Relaxed structures: P63/mmc RhTe(10-11) on Pnma SrZnO2(100)

3 cells of RhTe(10-11) on 2 of SrZnO2(100), with [2-1-1-3] along [010]; the film is strained by −1.7% and −4.2% in the plane and +4.7% along its normal. The learned potential PET-MAD placed the film on the substrate, for up to three pairs of terminations. DFT then relaxed up to 6 Å on each side of the interface, with the rest of the substrate held and the rest of the film rigid, and the same atoms of each slab alone.

The interface (56 O, 24 Rh, 28 Sr, 24 Te and 28 Zn atoms), relaxed in r2SCAN+rVV10:
160
Lattice="-6.6658 0 0 -3.3329 -11.318 0 0 0 46.08" pbc="T T F"
O -5.83 -5.391 6.698
O -2.498 -5.391 6.698
Zn -7.496 -4.35 6.791
Zn -4.163 -4.35 6.791
Sr -7.497 -7.26 7.359
Sr -4.164 -7.26 7.359
O -7.503 -3.026 8.064
O -4.17 -3.026 8.064
O -9.164 -8.534 8.465
O -5.831 -8.534 8.465
Zn -4.165 -1.532 9.255
Zn -0.832 -1.532 9.255
Sr -5.833 -4.172 9.494
Sr -2.5 -4.172 9.494
O -7.499 -6.155 9.633
O -4.166 -6.155 9.633
O -5.832 -0.516 9.685
O -2.499 -0.516 9.685
Sr -7.499 -9.888 9.943
Sr -4.166 -9.888 9.943
Zn -5.832 -7.191 9.965
Zn -2.499 -7.191 9.965
O -7.501 -2.894 10.878
O -4.168 -2.894 10.878
O -5.834 -8.428 11.421
O -2.501 -8.428 11.421
Sr -5.833 -1.483 12.203
Sr -2.5 -1.483 12.203
Zn -7.499 -4.185 12.315
Zn -4.166 -4.185 12.315
O -7.499 -10.861 12.521
O -4.166 -10.861 12.521
O -5.833 -5.202 12.635
O -2.5 -5.202 12.635
Zn -9.165 -9.844 12.841
Zn -5.833 -9.844 12.841
Sr -7.499 -7.147 12.914
Sr -4.166 -7.147 12.914
O -4.166 -2.743 13.736
O -0.833 -2.743 13.736
O -9.165 -8.575 14.315
O -5.833 -8.575 14.315
Sr -5.833 -4.171 15.138
Sr -2.5 -4.171 15.138
Zn -4.166 -1.474 15.21
Zn -0.833 -1.474 15.21
O -7.499 -6.115 15.416
O -4.166 -6.115 15.416
O -5.833 -0.456 15.53
O -2.5 -0.456 15.53
Zn -5.833 -7.133 15.737
Zn -2.5 -7.133 15.737
Sr -7.499 -9.83 15.809
Sr -4.166 -9.83 15.809
O -7.499 -2.916 16.631
O -4.166 -2.916 16.631
O -5.833 -8.402 17.211
O -2.5 -8.402 17.211
Sr -5.833 -1.488 18.033
Sr -2.5 -1.488 18.033
Zn -7.499 -4.185 18.106
Zn -4.166 -4.185 18.106
O -7.499 -10.861 18.312
O -4.166 -10.861 18.312
O -5.833 -5.202 18.426
O -2.5 -5.202 18.426
Zn -9.165 -9.844 18.632
Zn -5.833 -9.844 18.632
Sr -7.499 -7.147 18.705
Sr -4.166 -7.147 18.705
O -4.166 -2.743 19.527
O -0.833 -2.743 19.527
O -9.165 -8.575 20.107
O -5.833 -8.575 20.107
Sr -5.833 -4.171 20.929
Sr -2.5 -4.171 20.929
Zn -4.166 -1.474 21.001
Zn -0.833 -1.474 21.001
O -7.499 -6.115 21.207
O -4.166 -6.115 21.207
O -5.833 -0.456 21.322
O -2.5 -0.456 21.322
Zn -5.838 -7.15 21.522
Zn -2.495 -7.146 21.497
Sr -7.506 -9.852 21.634
Sr -4.163 -9.851 21.63
O -7.498 -2.886 22.39
O -4.167 -2.884 22.386
O -2.499 -8.421 22.979
O -5.839 -8.411 23.069
Zn -7.496 -4.171 23.812
Zn -4.155 -4.161 23.808
Sr -5.832 -1.457 23.853
Sr -2.495 -1.484 23.857
O -7.521 -10.818 24.137
O -4.171 -10.815 24.138
O -5.825 -5.207 24.056
O -2.495 -5.209 24.061
Sr -4.13 -7.09 24.307
Sr -7.545 -7.129 24.385
Zn -5.842 -9.861 24.533
Zn -9.179 -9.813 24.586
O -4.131 -2.802 25.264
O -0.847 -2.814 25.274
O -2.538 -8.344 25.816
O -5.989 -8.737 26.168
Sr -5.809 -4.02 26.382
Sr -2.499 -4.051 26.471
O -7.396 -5.908 26.633
O -4.205 -6.015 26.698
Zn -5.773 -7.058 27.008
Zn -2.78 -7.253 27.288
Rh -6.553 -9.518 28.001
Te -5.883 -1.394 28.423
Rh -7.529 -6.141 28.665
Te -4.224 -9.17 29.319
Rh -1.31 -2.229 29.442
Te -5.213 -5.263 29.547
Te -2.956 -0.383 29.495
Rh -8.596 -10.633 29.855
Rh -4.14 -2.741 29.868
Te -7.583 -8.264 30.046
Rh -3.134 -6.824 29.959
Te -2.049 -4.45 30.262
Rh -4.382 -11.136 31.191
Rh -5.42 -7.638 31.28
Rh -6.38 -3.807 31.331
Te -8.652 -10.593 32.518
Te -4.155 -2.922 32.52
Te -3.133 -6.835 32.635
Te -0.829 -1.918 32.892
Rh -1.973 -4.387 32.985
Te -5.318 -9.563 33.07
Rh -7.511 -8.153 33.11
Te -6.42 -5.793 33.058
Rh -3.022 -0.587 33.174
Rh -3.184 -8.9 34.371
Rh -4.295 -5.127 34.371
Rh -5.405 -1.354 34.371
Te -7.507 -8.171 35.816
Te -1.952 -4.398 35.816
Te -3.063 -0.625 35.816
Te -9.691 -10.907 36.051
Te -4.136 -7.134 36.051
Te -5.247 -3.362 36.051
Rh -5.188 -9.506 36.514
Rh -6.299 -5.734 36.514
Rh -0.745 -1.961 36.514
Rh -7.674 -10.277 37.554
Rh -2.119 -6.504 37.554
Rh -3.231 -2.732 37.554
Rh -3.498 -11.042 38.561
Rh -4.609 -7.27 38.561
Rh -5.72 -3.497 38.561
Te -5.625 -9.625 39.141
Te -6.736 -5.852 39.141
Te -1.181 -2.08 39.141
Te -9.089 -8.66 39.259
Te -3.534 -4.887 39.259
Te -4.645 -1.114 39.259

The strained slab of P63/mmc RhTe(10-11) alone (24 Rh and 24 Te atoms), relaxed in r2SCAN+rVV10:
48
Lattice="-6.6658 0 0 -3.3329 -11.318 0 0 0 24" pbc="T T F"
Rh -6.404 -9.889 6.589
Rh -7.515 -6.114 6.59
Rh -1.959 -2.344 6.592
Te -4.15 -9.169 7.483
Te -5.261 -5.396 7.483
Te -6.37 -1.623 7.481
Te -7.541 -8.176 8.025
Te -1.987 -4.405 8.029
Te -3.097 -0.631 8.026
Rh -8.66 -10.564 8.161
Rh -3.105 -6.792 8.161
Rh -4.216 -3.018 8.162
Rh -5.437 -7.547 9.397
Rh -6.547 -3.777 9.397
Rh -0.992 -0.002 9.396
Te -8.618 -10.559 10.757
Te -3.064 -6.787 10.757
Te -4.174 -3.014 10.757
Te -5.29 -9.55 11.177
Te -6.401 -5.777 11.178
Te -0.846 -2.005 11.176
Rh -7.458 -8.142 11.329
Rh -1.904 -4.369 11.328
Rh -3.014 -0.597 11.328
Rh -3.179 -8.898 12.539
Rh -4.29 -5.125 12.539
Rh -5.401 -1.352 12.539
Te -7.503 -8.169 13.984
Te -1.948 -4.396 13.984
Te -3.059 -0.623 13.984
Te -9.687 -10.905 14.219
Te -4.132 -7.132 14.219
Te -5.243 -3.359 14.219
Rh -5.184 -9.504 14.682
Rh -6.295 -5.731 14.682
Rh -0.74 -1.959 14.682
Rh -7.67 -10.275 15.722
Rh -2.115 -6.502 15.722
Rh -3.226 -2.73 15.722
Rh -3.494 -11.04 16.729
Rh -4.605 -7.268 16.729
Rh -5.716 -3.495 16.729
Te -5.621 -9.623 17.309
Te -6.732 -5.85 17.309
Te -1.177 -2.078 17.309
Te -9.085 -8.658 17.427
Te -3.53 -4.885 17.427
Te -4.641 -1.112 17.427

The interface (56 O, 24 Rh, 28 Sr, 24 Te and 28 Zn atoms), relaxed in r2SCAN+rVV10:
160
Lattice="-6.6658 0 0 -3.3329 -11.318 0 0 0 46.08" pbc="T T F"
O -7.497 -10.738 6.732
O -4.165 -10.738 6.732
Sr -5.831 -1.295 6.955
Sr -2.498 -1.295 6.955
Zn -9.164 -9.725 7.116
Zn -5.831 -9.725 7.116
O -4.165 -2.712 7.911
O -0.832 -2.712 7.911
O -9.168 -8.655 8.589
O -5.835 -8.655 8.589
Sr -5.835 -4.201 9.335
Sr -2.502 -4.201 9.335
Zn -4.166 -1.519 9.486
Zn -0.833 -1.519 9.486
O -5.833 -0.504 9.562
O -2.5 -0.504 9.562
O -7.5 -6.012 9.742
O -4.167 -6.012 9.742
Zn -5.832 -7.122 9.775
Zn -2.499 -7.122 9.775
Sr -7.5 -9.762 9.993
Sr -4.167 -9.762 9.993
O -7.503 -2.892 10.85
O -4.17 -2.892 10.85
O -5.833 -8.391 11.394
O -2.501 -8.391 11.394
Zn -7.499 -4.185 12.277
Zn -4.166 -4.185 12.277
Sr -5.834 -1.484 12.256
Sr -2.501 -1.484 12.256
O -7.499 -10.861 12.483
O -4.166 -10.861 12.483
O -5.833 -5.202 12.597
O -2.5 -5.202 12.597
Zn -9.165 -9.844 12.803
Zn -5.833 -9.844 12.803
Sr -7.499 -7.147 12.875
Sr -4.166 -7.147 12.875
O -4.166 -2.743 13.698
O -0.833 -2.743 13.698
O -9.165 -8.575 14.277
O -5.833 -8.575 14.277
Sr -5.833 -4.171 15.1
Sr -2.5 -4.171 15.1
Zn -4.166 -1.474 15.172
Zn -0.833 -1.474 15.172
O -7.499 -6.115 15.378
O -4.166 -6.115 15.378
O -5.833 -0.456 15.492
O -2.5 -0.456 15.492
Zn -5.833 -7.133 15.698
Zn -2.5 -7.133 15.698
Sr -7.499 -9.83 15.771
Sr -4.166 -9.83 15.771
O -7.499 -2.916 16.593
O -4.166 -2.916 16.593
O -5.833 -8.402 17.173
O -2.5 -8.402 17.173
Sr -5.833 -1.488 17.995
Sr -2.5 -1.488 17.995
Zn -7.499 -4.185 18.068
Zn -4.166 -4.185 18.068
O -7.499 -10.861 18.274
O -4.166 -10.861 18.274
O -5.833 -5.202 18.388
O -2.5 -5.202 18.388
Zn -9.165 -9.844 18.594
Zn -5.833 -9.844 18.594
Sr -7.499 -7.147 18.666
Sr -4.166 -7.147 18.666
O -4.166 -2.743 19.489
O -0.833 -2.743 19.489
O -9.165 -8.575 20.068
O -5.833 -8.575 20.068
Sr -5.833 -4.171 20.891
Sr -2.5 -4.171 20.891
Zn -4.166 -1.474 20.963
Zn -0.833 -1.474 20.963
O -7.499 -6.115 21.169
O -4.166 -6.115 21.169
O -5.833 -0.456 21.283
O -2.5 -0.456 21.283
Sr -7.503 -9.833 21.468
Sr -4.171 -9.834 21.46
Zn -5.833 -7.079 21.489
Zn -2.501 -7.081 21.507
O -7.501 -2.939 22.368
O -4.162 -2.939 22.373
O -5.837 -8.413 22.886
O -2.509 -8.391 22.956
Sr -5.815 -1.6 23.785
Sr -2.496 -1.586 23.839
O -5.835 -5.379 23.949
Zn -7.498 -4.273 23.905
Zn -4.163 -4.272 23.919
O -2.499 -5.375 23.977
O -4.162 -10.851 24.133
O -7.542 -10.823 24.125
Zn -9.202 -9.816 24.206
Zn -5.841 -9.821 24.171
Sr -7.492 -7.155 24.454
Sr -4.199 -7.154 24.453
O -7.463 -2.784 25.122
O -4.186 -2.791 25.152
O -5.855 -8.708 25.776
O -2.56 -8.644 25.982
Sr -7.494 -10.271 26.604
Sr -4.27 -10.324 26.665
O -2.461 -0.831 26.683
Zn -0.783 -1.96 26.753
Zn -3.884 -2.203 26.852
O -5.854 -0.786 26.944
Rh -2.947 -8.056 28.043
Te -1.54 -3.554 28.792
Rh -5.073 -0.994 28.846
Rh -4.005 -3.918 28.916
Te -7.506 -7.458 29.433
Te -6.272 -11.147 29.568
Te -4.057 -6.374 29.629
Te -9.633 -10.136 29.867
Rh -5.213 -8.723 29.935
Rh -6.429 -5.156 29.974
Rh -0.894 -1.294 30.093
Te -5.561 -2.809 30.532
Rh -3.324 -1.88 31.203
Rh -7.553 -9.46 31.349
Rh -2.1 -5.94 31.311
Te -5.234 -8.755 32.581
Te -6.44 -5.142 32.651
Te -0.884 -1.227 32.709
Te -3.004 -4.004 32.971
Te -4.168 -0.236 33.091
Rh -3.01 -10.176 33.211
Te -8.655 -7.787 33.153
Rh -5.236 -2.645 33.184
Rh -4.125 -6.335 33.257
Rh -5.387 -10.92 34.447
Rh -6.498 -7.147 34.447
Rh -7.609 -3.374 34.447
Te -3.045 -10.191 35.892
Te -4.155 -6.418 35.892
Te -5.266 -2.646 35.892
Te -6.34 -9.154 36.127
Te -7.451 -5.382 36.127
Te -1.896 -1.609 36.127
Rh -8.503 -7.754 36.59
Rh -2.948 -3.981 36.59
Rh -4.059 -0.208 36.59
Rh -4.323 -8.524 37.63
Rh -5.434 -4.752 37.63
Rh -6.545 -0.979 37.63
Rh -6.813 -9.29 38.637
Rh -7.924 -5.517 38.637
Rh -2.369 -1.744 38.637
Te -8.94 -7.872 39.217
Te -3.385 -4.1 39.217
Te -4.496 -0.327 39.217
Te -4.627 -10.68 39.335
Te -5.738 -6.907 39.335
Te -6.849 -3.135 39.335

The interface (56 O, 24 Rh, 28 Sr, 24 Te and 28 Zn atoms), relaxed in r2SCAN+rVV10:
160
Lattice="-6.6658 0 0 -3.3329 -11.318 0 0 0 48" pbc="T T F"
O -5.83 -5.391 7.291
O -2.498 -5.391 7.291
Zn -7.496 -4.35 7.383
Zn -4.163 -4.35 7.383
Sr -7.497 -7.26 7.952
Sr -4.164 -7.26 7.952
O -7.503 -3.026 8.657
O -4.17 -3.026 8.657
O -9.164 -8.534 9.058
O -5.831 -8.534 9.058
Zn -4.165 -1.532 9.848
Zn -0.832 -1.532 9.848
Sr -5.833 -4.172 10.086
Sr -2.5 -4.172 10.086
O -7.499 -6.155 10.226
O -4.166 -6.155 10.226
O -5.832 -0.516 10.278
O -2.499 -0.516 10.278
Sr -7.499 -9.888 10.536
Sr -4.166 -9.888 10.536
Zn -5.832 -7.191 10.557
Zn -2.499 -7.191 10.557
O -7.501 -2.894 11.471
O -4.168 -2.894 11.471
O -5.834 -8.428 12.014
O -2.501 -8.428 12.014
Sr -5.833 -1.483 12.795
Sr -2.5 -1.483 12.795
Zn -7.499 -4.185 12.908
Zn -4.166 -4.185 12.908
O -7.499 -10.861 13.114
O -4.166 -10.861 13.114
O -5.833 -5.202 13.228
O -2.5 -5.202 13.228
Zn -9.165 -9.844 13.434
Zn -5.833 -9.844 13.434
Sr -7.499 -7.147 13.506
Sr -4.166 -7.147 13.506
O -4.166 -2.743 14.329
O -0.833 -2.743 14.329
O -9.165 -8.575 14.908
O -5.833 -8.575 14.908
Sr -5.833 -4.171 15.731
Sr -2.5 -4.171 15.731
Zn -4.166 -1.474 15.803
Zn -0.833 -1.474 15.803
O -7.499 -6.115 16.009
O -4.166 -6.115 16.009
O -5.833 -0.456 16.123
O -2.5 -0.456 16.123
Zn -5.833 -7.133 16.329
Zn -2.5 -7.133 16.329
Sr -7.499 -9.83 16.402
Sr -4.166 -9.83 16.402
O -7.499 -2.916 17.224
O -4.166 -2.916 17.224
O -5.833 -8.402 17.804
O -2.5 -8.402 17.804
Sr -5.833 -1.488 18.626
Sr -2.5 -1.488 18.626
Zn -7.499 -4.185 18.699
Zn -4.166 -4.185 18.699
O -7.499 -10.861 18.905
O -4.166 -10.861 18.905
O -5.833 -5.202 19.019
O -2.5 -5.202 19.019
Zn -9.165 -9.844 19.225
Zn -5.833 -9.844 19.225
Sr -7.499 -7.147 19.297
Sr -4.166 -7.147 19.297
O -4.166 -2.743 20.12
O -0.833 -2.743 20.12
O -9.165 -8.575 20.699
O -5.833 -8.575 20.699
Sr -5.833 -4.171 21.522
Sr -2.5 -4.171 21.522
Zn -4.166 -1.474 21.594
Zn -0.833 -1.474 21.594
O -7.499 -6.115 21.8
O -4.166 -6.115 21.8
O -5.833 -0.456 21.914
O -2.5 -0.456 21.914
Zn -5.835 -7.151 22.091
Zn -2.497 -7.15 22.085
Sr -7.496 -9.846 22.23
Sr -4.167 -9.848 22.224
O -7.498 -2.887 23.01
O -4.164 -2.883 23.004
O -2.497 -8.425 23.545
O -5.832 -8.423 23.562
Zn -7.498 -4.137 24.459
Zn -4.149 -4.13 24.451
Sr -5.826 -1.441 24.472
Sr -2.494 -1.431 24.473
O -7.49 -10.8 24.739
O -4.17 -10.806 24.732
O -5.819 -5.161 24.766
O -2.497 -5.169 24.788
Sr -4.168 -7.131 24.908
Sr -7.491 -7.122 24.956
Zn -9.165 -9.801 25.135
Zn -5.827 -9.779 25.181
O -4.148 -2.78 25.935
O -0.82 -2.782 25.942
O -2.527 -8.318 26.323
O -5.808 -8.288 26.391
Sr -5.812 -4.048 27.033
Sr -2.48 -4.024 27.08
O -7.504 -5.984 27.518
Zn -2.486 -7.081 27.675
Zn -5.864 -7.083 27.796
O -4.136 -5.973 27.783
Te -6.123 -0.676 29.906
Te -8.395 -8.267 30.028
Te -5.154 -9.239 30.054
Te -7.29 -4.43 30.093
Te -2.884 -1.642 30.075
Te -4.102 -5.434 30.389
Rh -7.285 -10.637 30.648
Rh -6.192 -6.905 30.631
Rh -5.042 -3.019 30.623
Rh -3.106 -9.891 31.667
Rh -1.965 -6.101 31.737
Rh -0.835 -2.29 31.71
Rh -5.513 -9.121 32.744
Rh -3.267 -1.55 32.77
Rh -4.326 -5.333 33.086
Te -7.708 -10.502 33.151
Te -6.556 -6.733 33.184
Te -5.442 -2.944 33.161
Te -3.245 -7.793 33.502
Te -2.102 -3.933 33.508
Te -1.04 -0.184 33.487
Rh -7.576 -8.48 34.829
Rh -5.357 -0.933 34.838
Rh -6.493 -4.69 34.87
Te -5.402 -9.15 36.166
Te -4.291 -5.377 36.166
Te -3.18 -1.605 36.166
Rh -3.181 -7.77 36.422
Rh -2.07 -3.998 36.422
Rh -0.959 -0.225 36.422
Te -8.713 -10.171 36.66
Te -7.602 -6.399 36.66
Te -6.491 -2.626 36.66
Rh -6.517 -10.863 37.985
Rh -5.406 -7.091 37.985
Rh -4.295 -3.318 37.985
Rh -8.763 -10.148 39.335
Te -3.224 -7.755 39.286
Rh -7.651 -6.376 39.335
Te -2.113 -3.983 39.286
Rh -6.54 -2.603 39.335
Te -1.002 -0.21 39.286
Te -6.621 -8.743 39.882
Te -5.51 -4.971 39.882
Te -4.399 -1.198 39.882
Rh -4.372 -9.462 40.746
Rh -3.261 -5.689 40.746
Rh -2.15 -1.916 40.746

The strained slab of P63/mmc RhTe(10-11) alone (24 Rh and 24 Te atoms), relaxed in r2SCAN+rVV10:
48
Lattice="-6.6658 0 0 -3.3329 -11.318 0 0 0 24" pbc="T T F"
Te -8.326 -8.201 6.627
Te -7.215 -4.428 6.627
Te -6.104 -0.655 6.627
Te -5.125 -9.166 6.77
Te -4.014 -5.394 6.77
Te -2.903 -1.621 6.77
Rh -7.258 -10.58 7.337
Rh -6.147 -6.807 7.337
Rh -5.036 -3.034 7.337
Rh -3.066 -9.823 8.327
Rh -1.955 -6.051 8.326
Rh -0.844 -2.278 8.327
Rh -5.492 -9.066 9.439
Rh -4.381 -5.293 9.439
Rh -3.27 -1.521 9.439
Te -7.697 -10.455 9.826
Te -6.586 -6.682 9.826
Te -5.475 -2.909 9.826
Te -3.251 -7.702 10.122
Te -2.14 -3.93 10.122
Te -1.029 -0.157 10.122
Rh -7.571 -8.441 11.502
Rh -6.46 -4.668 11.502
Rh -5.349 -0.896 11.502
Te -5.389 -9.117 12.812
Te -4.278 -5.344 12.812
Te -3.167 -1.572 12.812
Rh -3.167 -7.737 13.069
Rh -2.056 -3.964 13.069
Rh -0.945 -0.192 13.069
Te -8.699 -10.138 13.306
Te -7.588 -6.366 13.306
Te -6.477 -2.593 13.306
Rh -6.503 -10.83 14.631
Rh -5.392 -7.058 14.631
Rh -4.281 -3.285 14.631
Te -3.211 -7.722 15.932
Te -2.099 -3.95 15.932
Te -0.989 -0.177 15.932
Rh -8.749 -10.115 15.982
Rh -7.638 -6.342 15.982
Rh -6.527 -2.57 15.982
Te -6.607 -8.71 16.528
Te -5.496 -4.938 16.528
Te -4.385 -1.165 16.528
Rh -4.359 -9.428 17.392
Rh -3.248 -5.656 17.392
Rh -2.136 -1.883 17.392
